Relaxed structures from a DFT study of F at the Σ11 (113)[1-10] symmetric tilt grain boundary in fcc Cu

They can include metastable forms and reference structures, such as a clean host or a free molecule. Learned potentials proposed many of the starting structures, and made any amorphous part.

A periodic cell (Cu107F), relaxed in r2SCAN:
108
Lattice="10.727 0 0 0 10.727 0 0 0 10.727" pbc="T T T"
Cu -0.001 0.002 0.014
Cu 3.583 0.007 0.014
F 7.113 0.413 0.012
Cu 1.79 1.794 0.013
Cu 5.33 1.824 0.015
Cu 8.982 1.818 0.014
Cu 0.009 3.591 0.014
Cu 3.575 3.588 0.014
Cu 7.159 3.602 0.015
Cu 1.792 5.368 0.014
Cu 5.368 5.376 0.014
Cu 8.944 5.379 0.014
Cu 0.011 7.155 0.014
Cu 3.574 7.152 0.013
Cu 7.154 7.174 0.013
Cu 1.794 8.947 0.014
Cu 5.363 8.94 0.013
Cu 8.944 8.943 0.012
Cu 1.79 0.006 1.8
Cu 0.003 1.793 1.803
Cu 3.579 1.795 1.804
Cu 7.16 1.819 1.841
Cu 1.79 3.585 1.802
Cu 5.37 3.586 1.803
Cu 8.943 3.586 1.801
Cu 0.004 5.375 1.803
Cu 3.581 5.374 1.803
Cu 7.157 5.379 1.802
Cu 1.793 7.161 1.802
Cu 5.37 7.164 1.8
Cu 8.941 7.165 1.799
Cu 0.003 8.947 1.798
Cu 3.582 8.947 1.799
Cu 7.155 8.943 1.804
Cu 5.349 10.724 1.823
Cu 8.961 10.725 1.819
Cu 0.011 0.008 3.597
Cu 3.574 0.007 3.597
Cu 7.157 0.003 3.586
Cu 1.792 1.798 3.589
Cu 5.367 1.793 3.591
Cu 8.945 1.792 3.59
Cu 0.003 3.585 3.589
Cu 3.58 3.585 3.59
Cu 7.157 3.59 3.594
Cu 1.791 5.373 3.59
Cu 5.367 5.376 3.589
Cu 8.945 5.375 3.589
Cu 0.003 7.162 3.589
Cu 3.58 7.161 3.59
Cu 7.157 7.155 3.597
Cu 1.792 8.947 3.588
Cu 5.372 8.945 3.589
Cu 8.941 8.948 3.588
Cu 1.793 0.008 5.377
Cu 5.371 0.006 5.378
Cu 8.94 0.008 5.376
Cu 0.003 1.798 5.377
Cu 3.582 1.798 5.377
Cu 7.156 1.793 5.376
Cu 1.792 3.584 5.377
Cu 5.367 3.585 5.377
Cu 8.944 3.584 5.376
Cu 0.005 5.373 5.377
Cu 3.58 5.373 5.377
Cu 7.156 5.368 5.377
Cu 1.792 7.16 5.377
Cu 5.368 7.163 5.379
Cu 8.944 7.162 5.377
Cu 0.002 8.946 5.377
Cu 3.581 8.946 5.377
Cu 7.156 8.948 5.378
Cu 0.011 0.006 7.157
Cu 3.574 0.006 7.158
Cu 7.155 0.007 7.168
Cu 1.792 1.797 7.166
Cu 5.366 1.793 7.164
Cu 8.945 1.795 7.164
Cu 0.004 3.586 7.164
Cu 3.58 3.585 7.165
Cu 7.155 3.588 7.16
Cu 1.792 5.373 7.165
Cu 5.367 5.374 7.165
Cu 8.945 5.373 7.165
Cu 0.004 7.162 7.165
Cu 3.581 7.161 7.166
Cu 7.155 7.154 7.158
Cu 1.793 8.947 7.166
Cu 5.372 8.947 7.167
Cu 8.94 8.947 7.167
Cu 7.159 1.821 8.915
Cu 7.154 8.943 8.949
Cu 5.348 10.725 8.932
Cu 8.961 10.725 8.935
Cu 1.793 0.006 8.954
Cu 0.005 1.793 8.951
Cu 3.578 1.794 8.951
Cu 1.791 3.585 8.952
Cu 5.37 3.586 8.953
Cu 8.943 3.586 8.954
Cu 0.003 5.376 8.951
Cu 3.581 5.374 8.951
Cu 7.156 5.376 8.953
Cu 1.794 7.162 8.953
Cu 5.37 7.163 8.954
Cu 8.94 7.164 8.954
Cu 0.003 8.946 8.957
Cu 3.583 8.947 8.957

A periodic cell (Cu108F), relaxed in r2SCAN:
109
Lattice="10.727 0 0 0 10.727 0 0 0 10.727" pbc="T T T"
Cu 3.65 3.653 -0.001
F 0.896 0.903 0.896
Cu 3.603 1.799 1.798
Cu 7.152 1.795 1.791
Cu 1.8 3.608 1.8
Cu 5.378 3.589 1.797
Cu 8.865 3.652 1.79
Cu 3.587 5.383 1.799
Cu 7.135 5.382 1.795
Cu 10.724 5.367 1.791
Cu 5.381 7.138 1.795
Cu 8.929 7.138 1.798
Cu 1.791 7.155 1.791
Cu 3.652 8.868 1.789
Cu 7.137 8.932 1.797
Cu 10.716 8.913 1.798
Cu 5.364 10.726 1.792
Cu 8.912 10.721 1.799
Cu 10.51 2.007 2.01
Cu 2.001 10.507 2.005
Cu 3.648 0.003 3.649
Cu 1.798 1.8 3.605
Cu 5.378 1.799 3.586
Cu 3.577 3.579 3.578
Cu 7.135 3.595 3.593
Cu 1.798 5.382 3.587
Cu 5.363 5.367 3.585
Cu 8.924 5.382 3.593
Cu 3.591 7.14 3.592
Cu 10.718 7.139 3.587
Cu 7.152 7.154 3.585
Cu 5.379 8.927 3.592
Cu 8.938 8.94 3.579
Cu 7.136 10.721 3.586
Cu 10.717 10.718 3.606
Cu 8.864 1.793 3.652
Cu -0.001 3.653 3.652
Cu 1.789 8.868 3.653
Cu 1.791 -0.001 5.363
Cu 3.585 1.8 5.379
Cu 7.136 1.797 5.381
Cu 10.725 1.793 5.364
Cu 1.797 3.589 5.379
Cu 5.364 3.587 5.364
Cu 8.924 3.595 5.38
Cu 3.585 5.367 5.364
Cu 7.145 5.372 5.37
Cu 10.721 5.383 5.381
Cu 1.795 7.138 5.381
Cu 5.369 7.15 5.369
Cu 8.931 7.155 5.365
Cu 3.592 8.926 5.379
Cu 7.151 8.933 5.365
Cu 10.719 8.931 5.381
Cu 5.38 10.724 5.38
Cu 8.93 10.719 5.38
Cu 5.38 1.796 7.135
Cu 8.931 1.799 7.137
Cu 3.592 3.595 7.135
Cu 10.718 3.588 7.135
Cu 1.794 5.382 7.134
Cu 5.37 5.372 7.146
Cu 7.147 7.149 7.146
Cu 10.721 7.138 7.136
Cu 1.797 8.932 7.136
Cu 8.924 8.927 7.137
Cu 3.585 10.721 7.135
Cu 7.136 10.724 7.136
Cu 10.725 0 7.152
Cu 1.79 1.794 7.151
Cu 7.152 3.587 7.152
Cu 8.931 5.367 7.151
Cu 3.585 7.154 7.151
Cu 5.364 8.934 7.151
Cu 8.868 0.002 8.866
Cu 3.65 1.792 8.863
Cu 7.137 1.799 8.93
Cu 10.717 1.801 8.911
Cu 5.379 3.594 8.923
Cu 8.938 3.58 8.938
Cu 1.79 3.653 8.864
Cu 3.593 5.382 8.923
Cu 7.151 5.367 8.931
Cu 10.718 5.38 8.929
Cu 1.797 7.138 8.928
Cu 8.924 7.138 8.924
Cu 5.365 7.155 8.931
Cu 3.578 8.94 8.937
Cu 7.138 8.927 8.924
Cu 10.726 8.868 8.865
Cu 1.799 10.721 8.911
Cu 5.38 10.72 8.929
Cu 2.006 2.008 10.507
Cu 10.512 10.511 10.511
Cu 7.153 0 10.725
Cu 5.363 1.793 10.725
Cu 8.911 1.801 10.717
Cu 7.136 3.588 10.718
Cu 10.719 3.607 10.717
Cu 1.792 5.366 10.724
Cu 5.38 5.384 10.721
Cu 8.929 5.38 10.718
Cu 3.586 7.139 10.718
Cu 7.137 7.138 10.721
Cu 10.723 7.154 10.723
Cu 1.798 8.913 10.716
Cu 5.38 8.932 10.719
Cu 8.866 8.867 10.726
Cu 3.605 10.718 10.717

A periodic cell (Cu107F), relaxed in r2SCAN:
108
Lattice="10.727 0 0 0 10.727 0 0 0 10.727" pbc="T T T"
Cu 3.58 0.011 0
Cu 10.723 0.006 0
Cu 1.785 1.792 0
Cu 5.362 1.797 0.002
Cu 8.943 1.8 0.001
Cu 0.005 3.587 0.001
Cu 3.568 3.585 0
Cu 7.152 3.566 0.001
Cu 1.787 5.371 0
Cu 5.362 5.36 0
Cu 8.938 5.364 0
Cu 3.571 7.148 0
Cu 0.004 7.151 0
Cu 1.79 8.945 0.001
Cu 5.324 8.922 0
Cu 1.786 0.006 1.787
Cu 5.345 0.014 1.806
Cu 8.957 0.014 1.809
Cu 3.576 1.794 1.784
Cu 7.152 1.797 1.792
Cu 10.723 1.792 1.784
Cu 1.786 3.578 1.788
Cu 5.366 3.576 1.787
Cu 8.936 3.577 1.787
Cu 3.576 5.364 1.79
Cu 7.15 5.364 1.788
Cu 10.725 5.366 1.789
Cu 1.788 7.155 1.789
Cu 5.363 7.154 1.787
Cu 8.937 7.154 1.788
Cu 0.001 8.946 1.79
Cu 3.575 8.947 1.79
Cu 7.148 8.919 1.826
Cu 0.005 0.007 3.583
Cu 3.569 0.006 3.584
Cu 7.151 0.006 3.572
Cu 1.786 1.793 3.575
Cu 5.366 1.792 3.574
Cu 8.934 1.792 3.574
Cu 3.575 3.578 3.575
Cu 7.151 3.586 3.583
Cu 10.725 3.579 3.575
Cu 1.787 5.367 3.576
Cu 5.362 5.366 3.576
Cu 8.939 5.366 3.575
Cu 3.575 7.154 3.576
Cu 7.151 7.152 3.581
Cu 10.726 7.155 3.576
Cu 1.787 8.943 3.575
Cu 5.361 8.945 3.577
Cu 8.94 8.947 3.577
Cu 1.787 0.005 5.364
Cu 5.366 0.005 5.364
Cu 8.935 0.007 5.363
Cu 3.577 1.793 5.364
Cu 7.15 1.792 5.363
Cu 10.725 1.794 5.364
Cu 1.787 3.58 5.364
Cu 5.362 3.578 5.363
Cu 8.938 3.577 5.362
Cu -0.001 5.367 5.364
Cu 3.575 5.367 5.364
Cu 7.15 5.372 5.364
Cu 1.787 7.155 5.364
Cu 5.362 7.156 5.365
Cu 8.939 7.155 5.364
Cu 3.576 8.942 5.363
Cu 7.15 8.946 5.365
Cu 10.724 8.942 5.363
Cu 0.005 0.006 7.144
Cu 3.568 0.005 7.144
Cu 7.149 3.584 7.144
Cu 7.149 7.15 7.147
Cu 7.149 0.01 7.155
Cu 1.788 1.793 7.153
Cu 5.366 1.792 7.152
Cu 8.934 1.794 7.152
Cu -0.001 3.579 7.151
Cu 3.576 3.578 7.152
Cu 1.788 5.367 7.151
Cu 5.361 5.365 7.152
Cu 8.939 5.364 7.152
Cu -0.001 7.154 7.151
Cu 3.576 7.155 7.152
Cu 1.788 8.942 7.152
Cu 5.361 8.947 7.151
Cu 8.939 8.947 7.15
Cu 1.788 0.006 8.941
Cu 5.345 0.015 8.921
Cu 8.957 0.015 8.918
Cu 3.576 1.793 8.943
Cu 7.151 1.797 8.937
Cu 10.724 1.793 8.942
Cu 1.786 3.579 8.938
Cu 5.365 3.575 8.941
Cu 8.936 3.576 8.941
Cu 3.576 5.364 8.938
Cu 7.15 5.361 8.939
Cu 10.725 5.366 8.938
Cu 1.789 7.155 8.938
Cu 5.363 7.153 8.94
Cu 8.936 7.154 8.938
Cu 0.001 8.945 8.937
Cu 3.576 8.947 8.938
Cu 7.147 8.92 8.9
Cu 7.147 7.138 10.726
Cu 8.976 8.916 10.726
F 7.187 10.327 10.726

A periodic cell (Cu107F), relaxed in r2SCAN:
108
Lattice="10.727 0 0 0 10.727 0 0 0 10.727" pbc="T T T"
F 6.926 0.26 0.184
Cu 3.569 1.78 1.783
Cu 7.162 1.813 1.822
Cu 10.72 1.778 1.782
Cu 1.78 3.569 1.784
Cu 5.361 3.57 1.785
Cu 8.938 3.571 1.781
Cu 3.571 5.357 1.785
Cu 7.148 5.36 1.782
Cu 10.721 5.359 1.785
Cu 1.782 7.144 1.785
Cu 5.36 7.146 1.783
Cu 8.934 7.148 1.781
Cu 3.57 8.929 1.78
Cu 7.15 8.913 1.795
Cu 10.721 8.931 1.779
Cu 1.78 10.718 1.782
Cu 5.329 10.704 1.816
Cu 8.955 10.712 1.798
Cu 1.782 1.781 3.572
Cu 5.36 1.778 3.573
Cu 8.937 1.776 3.573
Cu 3.57 3.568 3.572
Cu 7.149 3.573 3.577
Cu 10.721 3.569 3.572
Cu 1.782 5.356 3.572
Cu 5.357 5.359 3.572
Cu 8.936 5.359 3.571
Cu 3.57 7.144 3.573
Cu 7.149 7.138 3.58
Cu 10.721 7.146 3.572
Cu 1.781 8.931 3.571
Cu 5.363 8.928 3.574
Cu 8.933 8.934 3.571
Cu 0.002 10.719 3.579
Cu 3.567 10.718 3.577
Cu 7.149 10.715 3.576
Cu 3.572 1.781 5.361
Cu 7.147 1.778 5.36
Cu 10.721 1.781 5.361
Cu 1.783 3.568 5.36
Cu 5.358 3.569 5.36
Cu 8.936 3.568 5.359
Cu 3.57 5.356 5.36
Cu 7.147 5.354 5.357
Cu 10.722 5.357 5.36
Cu 1.782 7.144 5.36
Cu 5.358 7.146 5.362
Cu 8.935 7.145 5.361
Cu 3.572 8.93 5.361
Cu 7.148 8.932 5.363
Cu 10.719 8.931 5.361
Cu 1.785 10.719 5.358
Cu 5.362 10.717 5.363
Cu 8.932 10.719 5.361
Cu 1.782 1.781 7.148
Cu 5.36 1.778 7.147
Cu 8.934 1.779 7.148
Cu 3.57 3.568 7.147
Cu 7.146 3.574 7.139
Cu 10.721 3.569 7.147
Cu 1.783 5.357 7.147
Cu 5.358 5.358 7.148
Cu 8.935 5.357 7.148
Cu 3.571 7.146 7.148
Cu 7.147 7.138 7.141
Cu 10.721 7.146 7.148
Cu 1.782 8.931 7.149
Cu 5.363 8.932 7.149
Cu 0 10.718 7.141
Cu 3.565 10.717 7.14
Cu 8.931 8.934 7.151
Cu 7.147 10.72 7.155
Cu 3.568 1.777 8.932
Cu 7.154 1.796 8.91
Cu 10.72 1.777 8.934
Cu 1.781 3.569 8.933
Cu 5.363 3.57 8.931
Cu 8.933 3.568 8.936
Cu 3.571 5.357 8.933
Cu 7.147 5.358 8.935
Cu 10.72 5.359 8.934
Cu 1.783 7.146 8.934
Cu 5.362 7.146 8.934
Cu 8.931 7.149 8.936
Cu 3.573 8.933 8.937
Cu 7.146 8.931 8.932
Cu 10.718 8.933 8.938
Cu 1.781 10.718 8.935
Cu 5.344 10.713 8.912
Cu 8.938 10.717 8.931
Cu 1.779 1.779 10.721
Cu 5.323 1.817 10.711
Cu 8.96 1.794 10.718
Cu 0.001 3.577 10.722
Cu 3.566 3.572 10.722
Cu 7.152 3.575 10.722
Cu 1.785 5.354 10.722
Cu 5.36 5.357 10.722
Cu 8.934 5.362 10.722
Cu 0.002 7.139 10.722
Cu 3.564 7.136 10.721
Cu 7.146 7.155 10.72
Cu 1.782 8.932 10.722
Cu 5.346 8.911 10.718
Cu 8.934 8.929 10.72
Cu 3.566 10.719 10.721
Cu 10.712 10.715 10.722

A periodic cell (Cu175F), relaxed in r2SCAN with the first 24 atoms held:
176
Lattice="5.0567 -8.3857 0 5.0567 8.3857 0 0 0 24.0057" pbc="T T T"
Cu 5.689 -6.271 0
Cu 1.896 -2.078 0
Cu 4.424 -2.078 0
Cu 6.953 -2.078 0
Cu 3.16 2.115 0
Cu 5.689 2.115 0
Cu 8.217 2.115 0
Cu 4.424 6.308 0
Cu 3.16 -3.997 1.195
Cu 5.689 -3.997 1.195
Cu 1.896 0.196 1.195
Cu 4.425 0.196 1.195
Cu 6.953 0.196 1.195
Cu 9.481 0.196 1.195
Cu 3.16 4.389 1.195
Cu 5.689 4.389 1.195
Cu 3.16 -3.997 22.811
Cu 5.689 -3.997 22.811
Cu 1.896 0.196 22.811
Cu 4.425 0.196 22.811
Cu 6.953 0.196 22.811
Cu 9.481 0.196 22.811
Cu 3.16 4.389 22.811
Cu 5.689 4.389 22.811
Cu 4.428 -5.915 2.204
Cu 3.162 -1.722 2.204
Cu 5.691 -1.721 2.203
Cu 8.22 -1.721 2.203
Cu 1.899 2.47 2.205
Cu 4.427 2.471 2.204
Cu 6.956 2.471 2.201
Cu 5.691 6.664 2.203
Cu 4.429 -3.625 3.326
Cu 6.959 -3.624 3.324
Cu 0.638 0.569 3.329
Cu 3.165 0.569 3.329
Cu 5.692 0.569 3.328
Cu 8.223 0.569 3.328
Cu 4.431 4.762 3.326
Cu 6.959 4.762 3.329
Cu 5.699 -5.534 4.376
Cu 1.904 -1.342 4.376
Cu 4.432 -1.343 4.374
Cu 6.961 -1.344 4.372
Cu 5.699 2.849 4.374
Cu 8.226 2.849 4.374
Cu 3.169 2.852 4.376
Cu 4.435 7.043 4.373
Cu 3.174 -3.243 5.476
Cu 5.703 -3.244 5.469
Cu 4.434 0.949 5.476
Cu 6.965 0.947 5.471
Cu 9.497 0.949 5.475
Cu 1.909 0.951 5.479
Cu 3.173 5.142 5.469
Cu 5.7 5.142 5.476
Cu 4.438 -5.156 6.527
Cu 6.969 -5.15 6.54
Cu 0.648 -0.959 6.533
Cu 3.178 -0.959 6.534
Cu 5.707 -0.962 6.527
Cu 8.232 -0.96 6.526
Cu 4.444 3.228 6.527
Cu 6.97 3.231 6.533
Cu 5.71 -7.051 7.641
Cu 1.915 -2.863 7.632
Cu 4.449 -2.868 7.629
Cu 6.975 -2.867 7.633
Cu 3.177 1.334 7.642
Cu 5.709 1.326 7.631
Cu 8.235 1.327 7.63
Cu 4.441 5.517 7.629
Cu 3.184 -4.774 8.676
Cu 5.71 -4.776 8.681
Cu 1.918 -0.583 8.676
Cu 4.444 -0.579 8.673
Cu 6.975 -0.591 8.68
Cu 9.504 -0.581 8.674
Cu 3.184 3.608 8.681
Cu 5.71 3.609 8.676
Cu 4.459 -6.669 9.802
Cu 3.183 -2.481 9.806
Cu 5.682 -2.47 9.779
Cu 8.27 -2.476 9.781
Cu 1.92 1.742 9.823
Cu 4.438 1.713 9.802
Cu 6.977 1.705 9.796
Cu 5.715 5.902 9.805
Cu 4.427 -4.41 10.805
Cu 0.666 -0.203 10.807
Cu 3.174 -0.202 10.807
Cu 5.702 -0.201 10.805
Cu 8.252 -0.201 10.803
Cu 4.476 3.972 10.804
Cu 6.98 3.985 10.809
F 6.974 -3.899 11.095
Cu 5.691 -6.375 12.013
Cu 1.929 -2.128 12.008
Cu 4.437 -2.109 12.01
Cu 6.984 -1.986 12.048
Cu 3.22 2.009 12.013
Cu 5.726 2.072 12.002
Cu 8.244 2.074 12.001
Cu 4.476 6.271 12.008
Cu 6.98 -4.439 13.116
Cu 4.436 -4.406 13.197
Cu 0.674 -0.216 13.21
Cu 3.185 -0.215 13.21
Cu 5.709 -0.196 13.204
Cu 8.264 -0.196 13.204
Cu 4.471 3.977 13.196
Cu 6.981 3.986 13.204
Cu 4.452 -6.675 14.212
Cu 3.186 -2.486 14.214
Cu 5.717 -2.495 14.194
Cu 8.242 -2.496 14.193
Cu 1.926 1.716 14.194
Cu 4.457 1.709 14.212
Cu 6.983 1.713 14.208
Cu 5.716 5.899 14.213
Cu 3.184 -4.775 15.338
Cu 5.723 -4.769 15.296
Cu 1.922 -0.579 15.338
Cu 4.451 -0.583 15.335
Cu 6.979 -0.586 15.33
Cu 9.506 -0.582 15.335
Cu 3.177 3.618 15.295
Cu 5.716 3.612 15.338
Cu 5.712 -7.052 16.374
Cu 1.917 -2.862 16.38
Cu 4.45 -2.864 16.375
Cu 6.973 -2.861 16.373
Cu 3.18 1.335 16.373
Cu 5.711 1.33 16.377
Cu 8.238 1.329 16.377
Cu 4.44 5.523 16.374
Cu 4.449 -5.153 17.466
Cu 6.97 -5.149 17.463
Cu 0.648 -0.962 17.478
Cu 3.179 -0.961 17.479
Cu 5.707 -0.961 17.477
Cu 8.235 -0.962 17.477
Cu 4.434 3.234 17.465
Cu 6.971 3.23 17.481
Cu 3.175 -3.247 18.532
Cu 5.702 -3.244 18.534
Cu 1.909 0.95 18.531
Cu 4.438 0.948 18.531
Cu 6.967 0.948 18.532
Cu 9.495 0.948 18.531
Cu 3.172 5.141 18.534
Cu 5.699 5.138 18.531
Cu 5.699 -5.535 19.628
Cu 1.906 -1.345 19.633
Cu 4.435 -1.344 19.633
Cu 6.963 -1.343 19.633
Cu 5.696 2.848 19.629
Cu 8.23 2.849 19.63
Cu 3.17 2.85 19.628
Cu 4.435 7.041 19.633
Cu 4.43 -3.625 20.679
Cu 6.958 -3.625 20.678
Cu 0.638 0.568 20.678
Cu 3.166 0.568 20.678
Cu 5.695 0.568 20.678
Cu 8.223 0.568 20.678
Cu 4.43 4.76 20.679
Cu 6.958 4.76 20.678
Cu 4.428 -5.914 21.802
Cu 3.163 -1.722 21.803
Cu 5.692 -1.722 21.802
Cu 8.22 -1.722 21.803
Cu 1.899 2.472 21.8
Cu 4.427 2.471 21.802
Cu 6.956 2.472 21.798
Cu 5.691 6.664 21.804

A periodic cell (Cu175F), relaxed in r2SCAN with the first 24 atoms held:
176
Lattice="5.0567 -8.3857 0 5.0567 8.3857 0 0 0 24.0057" pbc="T T T"
Cu 5.689 -6.271 0
Cu 1.896 -2.078 0
Cu 4.424 -2.078 0
Cu 6.953 -2.078 0
Cu 3.16 2.115 0
Cu 5.689 2.115 0
Cu 8.217 2.115 0
Cu 4.424 6.308 0
Cu 3.16 -3.997 1.195
Cu 5.689 -3.997 1.195
Cu 1.896 0.196 1.195
Cu 4.425 0.196 1.195
Cu 6.953 0.196 1.195
Cu 9.481 0.196 1.195
Cu 3.16 4.389 1.195
Cu 5.689 4.389 1.195
Cu 3.16 -3.997 22.811
Cu 5.689 -3.997 22.811
Cu 1.896 0.196 22.811
Cu 4.425 0.196 22.811
Cu 6.953 0.196 22.811
Cu 9.481 0.196 22.811
Cu 3.16 4.389 22.811
Cu 5.689 4.389 22.811
Cu 4.427 -5.914 2.202
Cu 3.163 -1.721 2.201
Cu 5.692 -1.721 2.202
Cu 8.221 -1.721 2.201
Cu 1.9 2.471 2.203
Cu 4.428 2.472 2.202
Cu 6.955 2.472 2.202
Cu 5.692 6.665 2.203
Cu 4.429 -3.623 3.325
Cu 6.958 -3.623 3.325
Cu 0.637 0.569 3.326
Cu 3.166 0.57 3.326
Cu 5.694 0.569 3.324
Cu 8.222 0.569 3.326
Cu 4.429 4.762 3.325
Cu 6.958 4.762 3.326
Cu 5.698 -5.534 4.37
Cu 1.905 -1.341 4.372
Cu 4.432 -1.343 4.37
Cu 6.963 -1.343 4.37
Cu 3.17 2.852 4.371
Cu 5.698 2.851 4.372
Cu 8.226 2.851 4.37
Cu 4.434 7.045 4.372
Cu 3.172 -3.243 5.469
Cu 5.7 -3.243 5.47
Cu 1.907 0.952 5.47
Cu 4.437 0.95 5.469
Cu 6.964 0.95 5.468
Cu 9.494 0.952 5.47
Cu 3.173 5.144 5.469
Cu 5.7 5.143 5.47
Cu 4.442 -5.149 6.528
Cu 6.969 -5.149 6.528
Cu 0.648 -0.96 6.53
Cu 3.175 -0.959 6.527
Cu 5.704 -0.957 6.521
Cu 8.234 -0.958 6.527
Cu 4.441 3.235 6.528
Cu 6.97 3.235 6.529
Cu 5.708 -7.051 7.627
Cu 1.917 -2.861 7.626
Cu 4.445 -2.861 7.624
Cu 6.971 -2.86 7.624
Cu 3.186 1.331 7.618
Cu 5.707 1.336 7.63
Cu 8.229 1.332 7.617
Cu 4.443 5.525 7.626
Cu 3.184 -4.768 8.675
Cu 5.713 -4.776 8.688
Cu 1.922 -0.575 8.674
Cu 4.451 -0.583 8.669
Cu 6.969 -0.581 8.668
Cu 9.498 -0.573 8.673
Cu 3.184 3.617 8.675
Cu 5.712 3.616 8.678
Cu 4.427 -6.665 9.765
Cu 3.182 -2.476 9.793
Cu 5.714 -2.485 9.798
Cu 8.246 -2.474 9.793
Cu 1.941 1.72 9.768
Cu 4.449 1.708 9.802
Cu 6.977 1.711 9.803
Cu 5.715 5.901 9.798
Cu 4.447 -4.387 10.806
Cu 6.987 -4.388 10.805
Cu 0.654 -0.246 10.773
Cu 3.203 -0.212 10.804
Cu 5.713 -0.214 10.807
Cu 8.222 -0.207 10.805
Cu 4.45 3.988 10.808
Cu 6.983 3.989 10.809
F 5.725 -6.907 12.008
Cu 1.931 -2.12 12.003
Cu 4.456 -2.137 12.003
Cu 6.979 -2.136 12.002
Cu 3.2 2.085 12.002
Cu 5.72 2.067 12.003
Cu 8.24 2.088 12.003
Cu 4.447 6.265 12.004
Cu 4.443 -4.386 13.2
Cu 6.984 -4.39 13.199
Cu 0.66 -0.249 13.235
Cu 3.209 -0.212 13.202
Cu 5.718 -0.214 13.199
Cu 8.227 -0.208 13.202
Cu 4.448 3.987 13.197
Cu 6.98 3.989 13.198
Cu 4.429 -6.665 14.24
Cu 3.182 -2.476 14.214
Cu 5.715 -2.485 14.207
Cu 8.247 -2.475 14.213
Cu 1.943 1.718 14.24
Cu 4.45 1.709 14.203
Cu 6.978 1.71 14.204
Cu 5.714 5.9 14.21
Cu 3.182 -4.768 15.331
Cu 5.711 -4.776 15.317
Cu 1.926 -0.575 15.335
Cu 4.454 -0.582 15.338
Cu 6.972 -0.582 15.337
Cu 9.5 -0.575 15.334
Cu 3.183 3.617 15.33
Cu 5.71 3.617 15.328
Cu 5.709 -7.052 16.379
Cu 1.917 -2.861 16.381
Cu 4.445 -2.86 16.381
Cu 6.971 -2.86 16.381
Cu 3.188 1.332 16.389
Cu 5.708 1.336 16.375
Cu 8.23 1.331 16.388
Cu 4.442 5.524 16.382
Cu 4.441 -5.149 17.478
Cu 6.968 -5.149 17.478
Cu 0.648 -0.96 17.478
Cu 3.177 -0.958 17.481
Cu 5.706 -0.957 17.485
Cu 8.234 -0.959 17.48
Cu 4.439 3.235 17.478
Cu 6.97 3.235 17.478
Cu 3.172 -3.243 18.537
Cu 5.701 -3.242 18.535
Cu 4.438 0.949 18.537
Cu 1.907 0.951 18.536
Cu 6.964 0.951 18.536
Cu 9.495 0.951 18.535
Cu 3.172 5.142 18.537
Cu 5.701 5.142 18.537
Cu 5.697 -5.533 19.635
Cu 1.905 -1.341 19.635
Cu 4.433 -1.344 19.636
Cu 6.963 -1.343 19.636
Cu 5.697 2.85 19.635
Cu 3.169 2.851 19.635
Cu 8.225 2.851 19.635
Cu 4.434 7.044 19.635
Cu 4.431 -3.624 20.68
Cu 6.958 -3.624 20.68
Cu 0.637 0.57 20.68
Cu 3.166 0.568 20.68
Cu 5.694 0.568 20.68
Cu 8.222 0.569 20.68
Cu 4.43 4.762 20.681
Cu 6.958 4.762 20.68
Cu 4.426 -5.914 21.803
Cu 3.163 -1.722 21.804
Cu 5.692 -1.721 21.804
Cu 8.22 -1.721 21.805
Cu 1.898 2.471 21.803
Cu 4.427 2.471 21.805
Cu 6.955 2.471 21.804
Cu 5.691 6.665 21.803
